Relaxed point defects in LiSiAlTeSe3 (P1)

Each is one defect in a periodic cell, named by the atoms that it adds and removes. Nearby atoms may have rearranged, and its site needn't be the most stable one. Unless it was free, the lattice is the bulk crystal's, which may come from another functional.

One interstitial Li atom (Al7Li8Se21Si7Te7, charge +1), relaxed in r2SCAN+rVV10:
50
Lattice="-3.2356 -8.6543 5.1997 -9.0604 2.963 5.1916 -5.6817 0.0285 -10.2898" pbc="T T T"
Se -7.13 -4.384 -6.388
Se -10.348 -1.175 -6.34
Li -8.841 -2.911 -5.133
Si -5.694 0.091 -5.105
Si -11.671 0.175 -5.034
Se -10.37 1.531 -3.715
Te -7.155 -7.161 -3.596
Se -10.443 -4.286 -3.639
Te -7.072 -1.358 -3.612
Te -13.054 -1.307 -3.568
Al -8.882 0.131 -2.475
Al -8.91 -5.651 -2.401
Al -2.86 0.058 -2.393
Al -14.848 0.182 -2.387
Se -10.189 -1.473 -1.258
Se -10.256 -7.258 -1.215
Se -7.526 -4.086 -1.204
Se -13.544 -4.018 -1.192
Se -4.244 -1.52 -1.235
Se -13.435 1.729 -1.213
Se -7.517 1.59 -1.104
Li -12.091 -5.829 -0.103
Li -5.965 -5.784 -0.095
Li -11.938 0.001 -0.012
Si -2.89 -2.789 0.109
Si -8.84 -2.737 0.081
Li -5.962 -0.117 0.081
Si -14.843 -2.686 0.15
Se -7.5 -7.254 1.36
Te -10.425 -4.175 1.397
Se -1.62 -1.441 1.444
Te -4.307 -4.288 1.531
Se -7.624 -1.426 1.508
Se -13.56 -1.334 1.488
Te -10.189 1.537 1.548
Al -6.033 -2.745 2.724
Al -12.064 -2.678 2.788
Li -8.92 -5.846 2.872
Se -13.352 -4.374 3.912
Se -7.345 1.405 3.91
Se -4.75 -6.987 3.976
Se -10.637 -1.163 3.971
Se -7.362 -4.272 4.059
Li -9.053 2.886 5.178
Si -6.037 -5.669 5.334
Si -12.043 -5.59 5.334
Li -9.166 -2.821 5.265
Te -7.484 -7.135 6.737
Se -10.759 -4.252 6.655
Al -9.254 -5.617 7.94

One interstitial Al atom (Al8Li7Se21Si7Te7, charge +3), loosely relaxed in r2SCAN+rVV10:
50
Lattice="-3.2356 -8.6543 5.1997 -9.0604 2.963 5.1916 -5.6817 0.0285 -10.2898" pbc="T T T"
Se -7.129 -4.32 -6.424
Se -10.382 -1.098 -6.388
Li -9.027 -2.991 -5.383
Si -5.611 0.199 -5.18
Si -11.676 0.235 -5.041
Te -7.295 -1.264 -3.887
Se -10.449 -4.207 -3.704
Se -10.35 1.581 -3.729
Te -7.123 -7.133 -3.611
Te -13.044 -1.273 -3.594
Al -8.933 -5.627 -2.553
Al -14.837 0.228 -2.458
Al -2.897 0.163 -2.506
Al -5.834 -2.828 -2.419
Al -8.915 0.278 -2.346
Se -10.229 -7.18 -1.254
Se -10.171 -1.477 -1.303
Se -13.414 1.782 -1.264
Se -13.501 -3.937 -1.203
Se -7.485 -4.099 -1.115
Se -4.328 -1.423 -1.115
Li -11.858 0.109 -0.132
Li -12.025 -5.713 -0.042
Li -5.993 -5.933 0.1
Si -14.908 -2.69 0.054
Si -2.918 -2.853 0.212
Si -8.862 -2.589 0.185
Li -6.038 0.188 0.191
Se -13.471 -1.326 1.429
Se -7.739 -7.163 1.527
Te -10.259 -4.181 1.512
Se -1.698 -1.398 1.465
Se -7.599 -1.296 1.53
Te -10.226 1.572 1.535
Te -4.375 -4.288 1.602
Al -6.115 -2.714 2.803
Al -11.956 -2.729 2.873
Se -7.45 -4.359 3.936
Se -13.366 -4.323 3.942
Se -7.342 1.484 3.921
Se -4.796 -7.005 3.993
Se -10.684 -6.891 3.995
Se -10.652 -1.081 3.994
Li -9.123 -2.868 5.219
Li -9.099 2.889 5.156
Si -12.019 -5.567 5.332
Si -6.094 -5.608 5.285
Se -10.776 -4.207 6.669
Te -7.428 -7.065 6.806
Al -9.243 -5.559 7.937

One interstitial Al atom (Al8Li7Se21Si7Te7, charge +2, atomic moments summing to 0.5 μB), loosely relaxed in r2SCAN+rVV10:
50
Lattice="-3.2356 -8.6543 5.1997 -9.0604 2.963 5.1916 -5.6817 0.0285 -10.2898" pbc="T T T"
Se -7.08 -4.325 -6.427
Se -10.394 -1.091 -6.379
Li -9.001 -2.983 -5.406
Si -5.633 0.225 -5.177
Si -11.671 0.25 -5.034
Te -7.26 -1.262 -3.874
Se -10.408 -4.226 -3.72
Se -10.335 1.571 -3.712
Te -7.065 -7.08 -3.646
Te -13.061 -1.253 -3.607
Al -8.827 -5.551 -2.511
Al -5.729 -3.018 -2.546
Al -2.921 0.155 -2.488
Al -14.841 0.253 -2.464
Al -8.907 0.232 -2.332
Se -10.191 -7.112 -1.27
Se -13.456 -3.999 -1.274
Se -10.196 -1.479 -1.294
Se -13.431 1.833 -1.294
Se -4.351 -1.441 -1.165
Se -7.48 -3.99 -1.121
Li -11.783 0.195 -0.266
Li -11.991 -5.707 -0.003
Si -14.792 -2.691 0.003
Li -6.066 -5.806 0.117
Si -2.96 -2.82 0.201
Li -6.097 0.097 0.189
Si -8.974 -2.648 0.266
Se -13.221 -1.385 1.21
Se -1.698 -1.383 1.446
Se -7.74 -7.154 1.533
Te -4.391 -4.24 1.644
Se -7.694 -1.302 1.594
Te -10.25 1.549 1.571
Te -10.327 -4.239 1.662
Al -6.162 -2.683 2.819
Al -12.031 -2.777 2.91
Se -7.346 1.493 3.934
Se -4.787 -7.004 3.977
Se -10.725 -6.905 4.038
Se -7.449 -4.361 3.968
Se -13.468 -4.312 4.046
Se -10.718 -1.116 4.026
Li -9.156 -2.878 5.22
Li -9.073 2.937 5.177
Si -6.073 -5.618 5.289
Si -12.071 -5.578 5.364
Se -10.79 -4.231 6.684
Te -7.438 -7.103 6.762
Al -9.235 -5.594 7.912

One interstitial Si atom (Al7Li7Se21Si8Te7, charge +4), loosely relaxed in r2SCAN+rVV10:
50
Lattice="-3.2356 -8.6543 5.1997 -9.0604 2.963 5.1916 -5.6817 0.0285 -10.2898" pbc="T T T"
Se -7.137 -4.336 -6.395
Se -4.382 -1.087 -6.439
Se -10.461 -1.235 -6.33
Li -8.924 -2.957 -5.184
Si -5.842 0.12 -5.209
Si -11.754 0.174 -5.042
Se -10.619 -4.262 -3.683
Te -7.061 -1.388 -3.673
Se -10.412 1.546 -3.743
Te -7.152 -7.11 -3.617
Te -13.066 -1.278 -3.503
Al -8.885 0.103 -2.653
Al -8.974 -5.613 -2.529
Al -14.872 0.25 -2.381
Al -2.818 0.068 -2.32
Se -10.332 -7.193 -1.296
Se -7.525 -4.065 -1.346
Se -4.238 -1.541 -1.307
Se -10.169 -1.419 -1.298
Se -13.551 -3.993 -1.226
Li -12.268 -5.951 -0.284
Li -5.983 -5.724 -0.203
Si -8.754 -2.686 -0.056
Li -11.964 0.075 -0.136
Li -5.913 -0.19 0.039
Si -2.898 -2.771 0.107
Si -14.845 -2.653 0.114
Te -10.456 -4.18 1.262
Se -7.647 -7.135 1.437
Se -13.473 -1.317 1.391
Te -10.212 1.604 1.429
Te -4.352 -4.299 1.497
Se -7.7 -1.383 1.469
Se -1.682 -1.405 1.457
Al -6.083 -2.717 2.603
Si -9.031 -5.696 2.71
Al -12.094 -2.588 2.844
Se -13.347 -4.363 3.841
Se -7.424 1.399 3.901
Se -10.595 -6.932 3.999
Se -4.766 -6.925 3.978
Se -7.594 -4.355 4.014
Se -10.606 -1.114 3.957
Li -9.068 2.89 5.223
Si -6.131 -5.8 5.395
Si -12.036 -5.42 5.358
Li -9.261 -2.681 5.395
Se -10.801 -4.157 6.738
Te -7.593 -7.209 6.797
Al -9.316 -5.603 7.991

One interstitial Si atom (Al7Li7Se21Si8Te7, charge +3, atomic moments summing to 0.6 μB), loosely relaxed in r2SCAN+rVV10:
50
Lattice="-3.2356 -8.6543 5.1997 -9.0604 2.963 5.1916 -5.6817 0.0285 -10.2898" pbc="T T T"
Se -7.115 -4.352 -6.413
Se -10.355 -1.116 -6.366
Se -4.415 -1.129 -6.417
Li -8.877 -2.913 -5.206
Si -5.848 0.129 -5.192
Si -11.727 0.199 -5.067
Te -7.184 -7.139 -3.652
Se -10.525 -4.226 -3.691
Se -10.451 1.553 -3.711
Te -7.107 -1.354 -3.646
Te -13.052 -1.272 -3.546
Al -8.993 0.072 -2.565
Al -8.951 -5.616 -2.511
Al -2.899 0.092 -2.362
Al -14.865 0.238 -2.413
Se -10.339 -7.195 -1.31
Se -7.517 -4.073 -1.307
Se -10.242 -1.527 -1.252
Se -4.275 -1.53 -1.291
Se -13.549 -4.019 -1.237
Se -7.615 1.576 -1.128
Li -12.215 -5.92 -0.184
Li -5.959 -5.708 -0.157
Li -11.987 0.041 -0.086
Si -8.771 -2.726 0.008
Li -5.98 -0.14 0.007
Si -2.895 -2.762 0.079
Si -14.843 -2.683 0.109
Se -7.615 -7.155 1.357
Te -10.393 -4.245 1.365
Se -13.504 -1.354 1.424
Se -1.644 -1.396 1.403
Te -4.317 -4.264 1.503
Se -7.681 -1.372 1.471
Te -10.276 1.571 1.506
Al -5.993 -2.627 2.61
Al -12.093 -2.658 2.833
Si -8.936 -5.755 2.91
Se -4.798 -6.908 3.913
Se -13.396 -4.371 3.872
Se -10.631 -1.142 3.939
Se -7.4 1.404 3.861
Se -7.399 -4.144 4.032
Li -9.09 2.918 5.118
Si -6.081 -5.672 5.327
Si -12.112 -5.524 5.356
Li -9.242 -2.707 5.357
Te -7.571 -7.131 6.657
Se -10.808 -4.214 6.658
Al -9.3 -5.606 7.929

Se in place of one Li atom (Al7Li6Se22Si7Te7, charge +1), relaxed in r2SCAN+rVV10:
49
Lattice="-3.2356 -8.6543 5.1997 -9.0604 2.963 5.1916 -5.6817 0.0285 -10.2898" pbc="T T T"
Se -7.124 -4.4 -6.421
Se -4.411 -1.192 -6.376
Se -10.375 -1.14 -6.358
Li -8.839 -2.879 -5.206
Si -5.707 0.138 -5.037
Si -11.627 0.127 -4.933
Se -10.461 -4.212 -3.674
Se -10.387 1.539 -3.657
Te -7.113 -7.126 -3.597
Te -7.131 -1.355 -3.625
Te -13.122 -1.295 -3.548
Al -2.929 0.124 -2.424
Al -8.87 0.157 -2.4
Al -14.905 0.26 -2.403
Al -9.055 -5.603 -2.343
Se -10.312 -7.275 -1.209
Se -7.556 -4.111 -1.224
Se -13.519 -4.046 -1.172
Se -4.262 -1.462 -1.235
Se -10.215 -1.449 -1.221
Se -17.51 -5.236 -0.33
Li -12.021 -5.778 0.034
Li -5.979 0.029 -0.033
Li -11.93 0.067 0.02
Li -6.062 -5.793 0.067
Si -8.87 -2.734 0.104
Si -2.931 -2.738 0.134
Si -14.763 -2.611 0.086
Se -7.572 -1.382 1.417
Se -7.676 -7.157 1.503
Te -4.346 -4.258 1.526
Se -1.754 -1.416 1.531
Se -13.568 -1.3 1.504
Te -10.29 -4.193 1.551
Te -10.176 1.638 1.561
Al -6.084 -2.735 2.729
Al -12.01 -2.646 2.766
Se -4.872 -6.763 3.887
Se -7.481 -4.288 3.928
Se -13.403 -4.24 3.917
Se -7.244 1.356 3.881
Se -10.744 -6.906 3.963
Se -10.658 -1.063 3.96
Li -9.167 -2.775 5.128
Si -12.059 -5.547 5.252
Si -6.17 -5.518 5.324
Se -10.749 -4.189 6.54
Te -7.486 -7.082 6.736
Al -9.271 -5.537 7.863

Se in place of one Li atom (Al7Li6Se22Si7Te7, charge +3), relaxed in r2SCAN+rVV10:
49
Lattice="-3.2356 -8.6543 5.1997 -9.0604 2.963 5.1916 -5.6817 0.0285 -10.2898" pbc="T T T"
Se -7.128 -4.337 -6.458
Se -10.288 -1.079 -6.354
Se -4.344 -1.183 -6.298
Li -8.82 -2.851 -5.103
Si -5.738 0.146 -5.027
Si -11.551 0.182 -4.928
Te -7.27 -7.196 -3.683
Te -13.069 -1.323 -3.65
Se -10.48 -4.173 -3.625
Te -7.148 -1.306 -3.556
Se -10.4 1.598 -3.596
Al -2.971 0.189 -2.529
Al -9.076 -5.594 -2.315
Al -14.698 0.203 -2.349
Al -8.9 0.211 -2.326
Se -4.275 -1.452 -1.361
Se -10.334 -7.319 -1.247
Se -7.585 -4.073 -1.209
Se -13.467 -4.032 -1.198
Se -10.267 -1.392 -1.149
Si -2.889 -2.746 -0.14
Li -6.015 0.033 -0.1
Si -14.83 -2.688 0.001
Li -12.007 -5.823 0.052
Li -6.063 -5.674 0.126
Si -8.912 -2.717 0.126
Li -11.99 0.005 0.248
Se -1.567 -1.395 1.317
Se -7.569 -1.355 1.406
Se -7.726 -7.088 1.479
Te -10.279 -4.245 1.569
Te -4.122 -4.053 1.578
Se -13.787 -1.467 1.603
Te -10.14 1.67 1.66
Al -12.095 -2.782 2.729
Al -6.036 -2.616 2.726
Se -7.37 -4.308 3.82
Se -10.659 -1.144 3.793
Se -4.832 -6.766 3.879
Se -7.189 1.357 3.856
Se -10.743 -6.842 4.005
Se -13.455 -4.241 4.06
Li -9.176 -2.854 5.046
Si -12.03 -5.513 5.33
Si -6.128 -5.472 5.331
Te -7.453 -7.113 6.652
Se -10.729 -4.163 6.652
Al -9.172 -5.544 7.825
Se -12.318 -5.696 10.108

Se in place of one Li atom (Al7Li6Se22Si7Te7, charge -1), loosely relaxed in r2SCAN+rVV10:
49
Lattice="-3.2356 -8.6543 5.1997 -9.0604 2.963 5.1916 -5.6817 0.0285 -10.2898" pbc="T T T"
Se -4.381 -1.11 -6.452
Se -7.106 -4.246 -6.403
Se -10.29 -1.383 -6.368
Si -11.665 -0.005 -5.166
Si -5.682 0.19 -5.091
Li -8.839 -2.951 -5.049
Se -10.431 1.485 -3.873
Se -10.608 -4.171 -3.641
Te -13.11 -1.281 -3.555
Te -7.093 -1.29 -3.641
Te -7.083 -6.811 -3.464
Al -8.896 0.219 -2.507
Al -14.871 0.329 -2.477
Al -9.108 -5.542 -2.427
Al -2.905 0.191 -2.331
Se -7.627 -4.068 -1.265
Se -10.222 -1.382 -1.28
Se -10.316 -7.239 -1.242
Se -13.572 -3.872 -1.165
Se -4.29 -1.446 -1.215
Se -16.639 -5.817 -0.103
Li -6.089 -5.817 -0.112
Li -12.111 -5.723 -0.125
Li -11.912 0.145 -0.072
Si -8.911 -2.714 0.046
Li -5.984 0.078 0.037
Si -2.951 -2.757 0.124
Si -14.765 -2.461 0.145
Se -7.554 -1.463 1.37
Se -1.703 -1.384 1.398
Se -7.632 -7.139 1.47
Te -4.358 -4.357 1.471
Te -10.357 -4.181 1.462
Se -13.452 -1.165 1.488
Te -10.244 1.655 1.547
Al -6.086 -2.853 2.702
Al -12.029 -2.643 2.748
Se -7.37 0.775 3.492
Se -13.374 -4.302 3.88
Se -7.538 -4.314 3.93
Se -10.772 -6.908 3.969
Se -10.664 -1.119 3.987
Se -4.86 -6.941 4.188
Li -9.181 -2.834 5.232
Si -6.244 -5.581 5.344
Si -12.054 -5.534 5.3
Se -10.819 -4.183 6.638
Te -7.699 -6.933 6.878
Al -9.551 -5.487 8.257

Se in place of one Li atom (Al7Li6Se22Si7Te7, charge -3), relaxed in r2SCAN+rVV10:
49
Lattice="-3.2356 -8.6543 5.1997 -9.0604 2.963 5.1916 -5.6817 0.0285 -10.2898" pbc="T T T"
Se -7.714 -1.794 -7.754
Se -10.469 -1.043 -6.328
Se -6.921 -4.638 -6.249
Li -8.725 -2.898 -5.606
Si -5.636 0.216 -5.014
Si -11.766 0.301 -5.04
Se -10.345 -4.177 -3.814
Te -7.243 -1.282 -3.784
Se -10.403 1.589 -3.682
Te -7.221 -7.288 -3.561
Te -13.116 -1.168 -3.527
Al -8.89 -5.596 -2.521
Al -8.902 0.197 -2.456
Al -2.738 0.107 -2.22
Al -14.808 0.174 -2.065
Se -4.399 -1.592 -1.63
Se -7.549 -4.024 -1.267
Se -10.229 -1.415 -1.255
Se -10.188 -7.156 -1.22
Se -13.36 -4.183 -1.138
Se -13.351 1.722 -0.971
Se -1.575 -0.461 -0.195
Li -5.864 -0.048 -0.25
Li -6.078 -5.766 -0.032
Si -2.859 -2.317 0.032
Li -11.896 -5.823 0.108
Si -8.83 -2.661 0.061
Li -11.892 0.003 0.19
Si -14.711 -2.957 0.274
Te -4.391 -4.012 1.307
Se -7.56 -1.263 1.349
Se -7.541 -7.167 1.512
Se -13.519 -1.449 1.54
Te -10.12 1.627 1.452
Te -10.225 -4.106 1.551
Al -6.1 -2.641 2.683
Al -11.918 -2.593 2.886
Se -4.784 -6.38 3.472
Se -10.668 -6.922 3.871
Se -7.34 1.589 3.926
Se -13.266 -4.258 3.965
Se -7.495 -4.08 4.005
Se -10.617 -1.001 4.049
Si -6.021 -5.465 5.092
Si -11.944 -5.592 5.259
Li -9.189 -2.655 5.278
Te -7.374 -7.085 6.53
Se -10.657 -4.253 6.607
Al -9.129 -5.653 7.863

Se in place of one Li atom (Al7Li6Se22Si7Te7, charge +2, atomic moments summing to 0.6 μB), relaxed in r2SCAN+rVV10:
49
Lattice="-3.2356 -8.6543 5.1997 -9.0604 2.963 5.1916 -5.6817 0.0285 -10.2898" pbc="T T T"
Se -7.137 -4.365 -6.441
Se -10.323 -1.137 -6.351
Se -4.371 -1.183 -6.347
Li -8.828 -2.874 -5.13
Si -5.716 0.142 -5.04
Si -11.578 0.147 -4.937
Te -7.217 -7.154 -3.665
Se -10.492 -4.186 -3.64
Te -13.086 -1.301 -3.586
Te -7.129 -1.326 -3.588
Se -10.376 1.558 -3.636
Al -2.949 0.157 -2.468
Al -14.809 0.239 -2.38
Al -8.869 0.188 -2.355
Al -9.084 -5.594 -2.329
Se -4.257 -1.461 -1.284
Se -10.328 -7.299 -1.228
Se -7.572 -4.096 -1.23
Se -13.499 -4.042 -1.193
Se -10.235 -1.416 -1.189
Li -5.998 0.017 -0.064
Li -12.013 -5.796 0.036
Si -2.894 -2.75 0.006
Si -14.796 -2.645 0.033
Li -6.068 -5.74 0.08
Si -8.887 -2.723 0.108
Li -11.954 0.051 0.136
Se -7.57 -1.377 1.417
Se -1.669 -1.422 1.445
Se -7.697 -7.126 1.489
Te -10.289 -4.212 1.547
Se -13.664 -1.379 1.537
Te -4.244 -4.172 1.554
Te -10.16 1.657 1.615
Al -12.048 -2.709 2.75
Al -6.073 -2.692 2.74
Se -4.872 -6.739 3.878
Se -7.457 -4.295 3.894
Se -10.643 -1.111 3.885
Se -7.22 1.35 3.881
Se -10.73 -6.87 3.994
Se -13.433 -4.247 3.973
Li -9.166 -2.805 5.119
Si -12.052 -5.532 5.288
Si -6.17 -5.493 5.337
Se -10.743 -4.188 6.606
Te -7.473 -7.111 6.699
Al -9.22 -5.562 7.842
Se -12.034 -5.399 9.966

Se in place of one Li atom (Al7Li6Se22Si7Te7, charge -2, atomic moments summing to 0.6 μB), loosely relaxed in r2SCAN+rVV10:
49
Lattice="-3.2356 -8.6543 5.1997 -9.0604 2.963 5.1916 -5.6817 0.0285 -10.2898" pbc="T T T"
Se -7.615 -1.713 -7.894
Se -10.431 -1.069 -6.368
Se -6.939 -4.525 -6.317
Li -8.764 -2.871 -5.529
Si -11.707 0.293 -5.069
Si -5.631 0.225 -5.032
Se -10.352 -4.171 -3.796
Te -7.214 -1.281 -3.79
Te -7.248 -7.25 -3.667
Se -10.374 1.588 -3.702
Te -13.077 -1.191 -3.591
Al -8.874 -5.588 -2.516
Al -8.889 0.196 -2.453
Al -2.815 0.131 -2.227
Al -14.702 0.203 -2.132
Se -4.433 -1.557 -1.553
Se -10.183 -7.151 -1.23
Se -13.39 -4.108 -1.169
Se -7.539 -4.025 -1.248
Se -10.221 -1.414 -1.248
Se -13.303 1.774 -1.005
Li -5.902 -0.009 -0.15
Se -1.507 -0.576 -0.067
Li -6.067 -5.764 0.012
Si -2.881 -2.418 -0.018
Li -11.918 -5.782 0.063
Si -8.84 -2.674 0.077
Si -14.747 -2.873 0.224
Li -11.881 0.009 0.177
Te -4.349 -4.062 1.369
Se -7.577 -1.283 1.382
Se -7.578 -7.154 1.534
Se -13.534 -1.424 1.528
Te -10.152 1.635 1.538
Te -10.241 -4.136 1.554
Al -6.097 -2.66 2.681
Al -11.971 -2.646 2.856
Se -4.757 -6.507 3.564
Se -10.703 -6.921 3.931
Se -7.305 1.556 3.901
Se -13.332 -4.281 3.973
Se -7.473 -4.137 3.977
Se -10.645 -1.046 4.001
Si -6.017 -5.478 5.128
Li -9.185 -2.695 5.242
Si -11.992 -5.581 5.294
Te -7.373 -7.066 6.572
Se -10.676 -4.241 6.61
Al -9.138 -5.622 7.867

Se in place of one Al atom (Al6Li7Se22Si7Te7, charge +3), relaxed in r2SCAN+rVV10:
49
Lattice="-3.2356 -8.6543 5.1997 -9.0604 2.963 5.1916 -5.6817 0.0285 -10.2898" pbc="T T T"
Se -4.488 -1.111 -6.51
Se -7.155 -4.355 -6.434
Se -10.339 -1.113 -6.401
Li -8.892 -2.868 -5.223
Si -11.663 0.201 -5.069
Si -5.762 0.159 -5.079
Se -10.391 -4.221 -3.689
Te -7.111 -1.415 -3.697
Se -10.367 1.479 -3.662
Te -13.119 -1.274 -3.64
Te -6.962 -7.01 -3.439
Al -14.912 0.234 -2.476
Al -8.922 -5.58 -2.363
Al -8.818 0.094 -2.445
Al -3.081 0.261 -2.292
Se -10.14 -1.544 -1.269
Se -10.306 -7.167 -1.192
Se -13.435 -3.91 -1.155
Se -4.418 -1.412 -1.231
Se -7.342 1.602 -1.212
Se -7.53 -4.105 -1.047
Li -12.053 -0.081 -0.663
Li -12.087 -5.767 0.034
Li -6.047 -5.897 0.093
Si -14.829 -2.61 0.096
Si -3.011 -2.608 0.08
Li -17.838 -5.55 0.169
Si -8.79 -2.667 0.161
Li -5.948 0.018 0.217
Se -13.539 -0.996 1.217
Se -1.616 -1.337 1.335
Te -10.564 1.659 1.285
Se -7.787 -7.116 1.508
Te -4.231 -4.268 1.472
Se -7.614 -1.345 1.578
Te -10.384 -4.048 1.687
Al -6.019 -2.745 2.739
Se -12.127 -2.365 2.706
Se -10.62 -0.753 3.745
Se -7.348 -4.365 3.902
Se -7.301 1.545 3.932
Se -4.725 -6.967 3.95
Se -13.766 -5.175 4.536
Li -9.116 -2.898 5.059
Si -6.008 -5.599 5.294
Si -11.766 -5.777 5.402
Se -10.75 -4.24 6.68
Te -7.404 -7.057 6.767
Al -9.134 -5.536 7.968

Se in place of one Al atom (Al6Li7Se22Si7Te7, charge +2, atomic moments summing to 0.6 μB), loosely relaxed in r2SCAN+rVV10:
49
Lattice="-3.2356 -8.6543 5.1997 -9.0604 2.963 5.1916 -5.6817 0.0285 -10.2898" pbc="T T T"
Se -7.208 -4.387 -6.499
Se -4.498 -1.104 -6.508
Se -10.358 -1.119 -6.393
Li -8.877 -2.874 -5.236
Si -11.682 0.204 -5.068
Si -5.758 0.182 -5.084
Se -10.388 -4.219 -3.689
Te -7.125 -1.379 -3.704
Se -10.378 1.483 -3.672
Te -13.137 -1.256 -3.634
Te -7.013 -7.037 -3.491
Al -14.942 0.243 -2.452
Al -8.901 -5.576 -2.375
Al -8.85 0.093 -2.433
Al -3.062 0.257 -2.293
Se -10.303 -7.125 -1.178
Se -10.167 -1.533 -1.246
Se -4.389 -1.41 -1.221
Se -7.348 1.575 -1.194
Se -7.485 -4.067 -1.14
Se -13.46 -3.904 -1.134
Li -12.132 -0.122 -0.544
Li -6.027 -5.885 -0.003
Li -12.076 -5.723 0.069
Si -8.797 -2.725 0.134
Si -14.871 -2.574 0.095
Si -2.964 -2.606 0.087
Li -17.879 -5.601 0.193
Li -5.944 -0.009 0.224
Se -13.691 -0.989 1.248
Te -10.547 1.629 1.333
Te -4.26 -4.26 1.435
Se -1.666 -1.3 1.423
Se -7.74 -7.111 1.488
Se -7.624 -1.382 1.558
Te -10.261 -4.173 1.661
Se -11.913 -2.324 2.596
Al -6.023 -2.753 2.729
Se -10.489 -0.667 3.839
Se -7.344 -4.368 3.917
Se -7.312 1.545 3.919
Se -4.712 -6.972 3.962
Se -13.761 -5.209 4.541
Li -9.137 -2.87 5.033
Si -5.999 -5.6 5.298
Si -11.771 -5.793 5.411
Se -10.752 -4.244 6.671
Te -7.415 -7.04 6.77
Al -9.139 -5.52 7.98

Se in place of one Si atom (Al7Li7Se22Si6Te7, charge +2), loosely relaxed in r2SCAN+rVV10:
49
Lattice="-3.2356 -8.6543 5.1997 -9.0604 2.963 5.1916 -5.6817 0.0285 -10.2898" pbc="T T T"
Se -7.761 -4.116 -6.969
Se -4.622 -1.06 -6.482
Se -10.346 -1.047 -6.221
Li -8.925 -2.799 -5.083
Si -5.872 0.218 -5.006
Si -11.727 0.242 -4.926
Se -10.377 -4.336 -3.676
Te -7.129 -1.393 -3.578
Te -13.207 -1.201 -3.474
Se -10.437 1.529 -3.543
Te -7.128 -7.425 -3.25
Al -2.912 0.132 -2.553
Al -15.106 0.407 -2.626
Al -8.888 0.127 -2.354
Al -8.973 -5.709 -2.278
Se -4.243 -1.584 -1.438
Se -10.184 -1.533 -1.207
Se -10.47 -7.168 -1.102
Se -13.498 -4.108 -1.139
Se -7.508 -4.142 -1.148
Li -11.998 0.026 -0.216
Li -5.91 -0.001 -0.151
Si -2.714 -2.565 -0.086
Li -6.108 -5.962 0.035
Si -8.804 -2.748 0.147
Se -14.912 -2.72 0.23
Li -12.056 -5.708 0.286
Se -1.577 -1.061 1.143
Se -7.441 -1.376 1.386
Te -10.254 1.567 1.421
Se -7.752 -7.15 1.515
Te -10.207 -4.176 1.643
Te -4.014 -4.012 1.615
Se -13.531 -1.296 1.587
Al -11.919 -2.638 2.833
Al -6.03 -2.603 2.871
Se -4.767 -6.9 3.799
Se -10.706 -6.93 3.949
Se -7.341 -4.291 3.924
Se -7.361 1.413 3.924
Se -13.281 -4.201 4.03
Se -10.483 -1.079 3.96
Si -6.024 -5.627 5.242
Li -9.099 -2.9 5.228
Si -11.991 -5.603 5.295
Te -7.447 -7.113 6.672
Se -10.724 -4.283 6.669
Al -9.241 -5.681 7.913
Li -12.15 -5.504 10.145

Se in place of one Si atom (Al7Li7Se22Si6Te7, charge +1, atomic moments summing to 0.6 μB), relaxed in r2SCAN+rVV10:
49
Lattice="-3.2356 -8.6543 5.1997 -9.0604 2.963 5.1916 -5.6817 0.0285 -10.2898" pbc="T T T"
Se -7.555 -4.255 -6.775
Se -4.535 -1.147 -6.417
Se -10.358 -1.085 -6.268
Li -8.892 -2.831 -5.112
Si -11.715 0.226 -4.966
Si -5.795 0.183 -5.027
Se -10.446 -4.287 -3.676
Te -7.141 -1.351 -3.584
Se -10.441 1.563 -3.615
Te -13.157 -1.234 -3.517
Te -7.165 -7.25 -3.428
Al -2.896 0.144 -2.521
Al -15.026 0.308 -2.494
Al -8.916 0.166 -2.394
Al -8.982 -5.642 -2.332
Se -4.213 -1.536 -1.362
Se -13.447 -4.16 -1.284
Se -7.559 -4.092 -1.15
Se -10.219 -1.47 -1.209
Se -10.382 -7.193 -1.144
Li -5.977 -0.018 -0.154
Li -12.007 0.052 -0.059
Si -2.767 -2.624 0.026
Li -6.069 -5.844 0.054
Si -8.852 -2.705 0.146
Li -12.049 -5.729 0.164
Se -14.84 -2.627 0.158
Se -1.571 -1.175 1.284
Se -7.497 -1.36 1.418
Se -7.712 -7.147 1.499
Te -10.224 1.585 1.462
Te -10.283 -4.147 1.602
Te -4.124 -4.108 1.585
Se -13.534 -1.17 1.705
Al -6.029 -2.657 2.805
Al -11.959 -2.595 2.85
Se -10.734 -6.915 3.933
Se -4.747 -6.919 3.85
Se -7.368 -4.313 3.906
Se -7.354 1.408 3.903
Se -13.326 -4.209 4.001
Se -10.509 -1.079 4.014
Si -6.045 -5.629 5.238
Li -9.097 -2.896 5.223
Si -12.015 -5.581 5.277
Te -7.454 -7.158 6.634
Se -10.724 -4.282 6.64
Al -9.236 -5.697 7.871
Li -12.21 -5.604 10.198

Te in place of one Li atom (Al7Li6Se21Si7Te8, charge +1), loosely relaxed in r2SCAN+rVV10:
49
Lattice="-3.2356 -8.6543 5.1997 -9.0604 2.963 5.1916 -5.6817 0.0285 -10.2898" pbc="T T T"
Se -7.143 -4.431 -6.409
Se -10.27 -1.232 -6.323
Se -4.406 -1.222 -6.327
Li -8.795 -2.94 -5.133
Si -5.739 0.127 -5.043
Si -11.566 0.042 -4.939
Te -7.188 -7.151 -3.575
Se -10.49 -4.183 -3.625
Te -7.134 -1.342 -3.579
Se -10.401 1.505 -3.65
Te -13.108 -1.318 -3.531
Al -14.889 0.218 -2.363
Al -8.883 0.165 -2.36
Al -2.987 0.221 -2.433
Al -9.094 -5.628 -2.344
Se -7.598 -4.113 -1.251
Se -10.358 -7.3 -1.206
Se -4.24 -1.409 -1.232
Se -13.545 -4.078 -1.118
Se -10.235 -1.403 -1.141
Li -6.086 -5.787 -0.016
Li -5.973 0.057 -0.019
Li -12.026 -5.799 0.081
Si -14.812 -2.655 0.12
Si -8.868 -2.737 0.112
Si -2.909 -2.717 0.12
Li -11.925 0.084 0.184
Se -7.71 -7.12 1.444
Te -4.344 -4.268 1.436
Se -7.539 -1.405 1.407
Se -13.626 -1.336 1.541
Te -10.292 -4.191 1.559
Se -1.776 -1.453 1.616
Te -10.091 1.785 1.662
Al -6.026 -2.747 2.718
Al -12.019 -2.646 2.761
Se -4.947 -6.637 3.817
Se -7.12 1.137 3.754
Se -13.399 -4.265 3.893
Se -7.477 -4.243 3.919
Se -10.661 -1.012 3.894
Se -10.732 -6.905 3.98
Li -9.1 -2.659 5.022
Si -11.989 -5.467 5.234
Si -6.198 -5.459 5.352
Se -10.611 -4.12 6.421
Te -7.501 -7.038 6.736
Al -9.316 -5.527 7.899
Te -11.948 -5.423 9.709
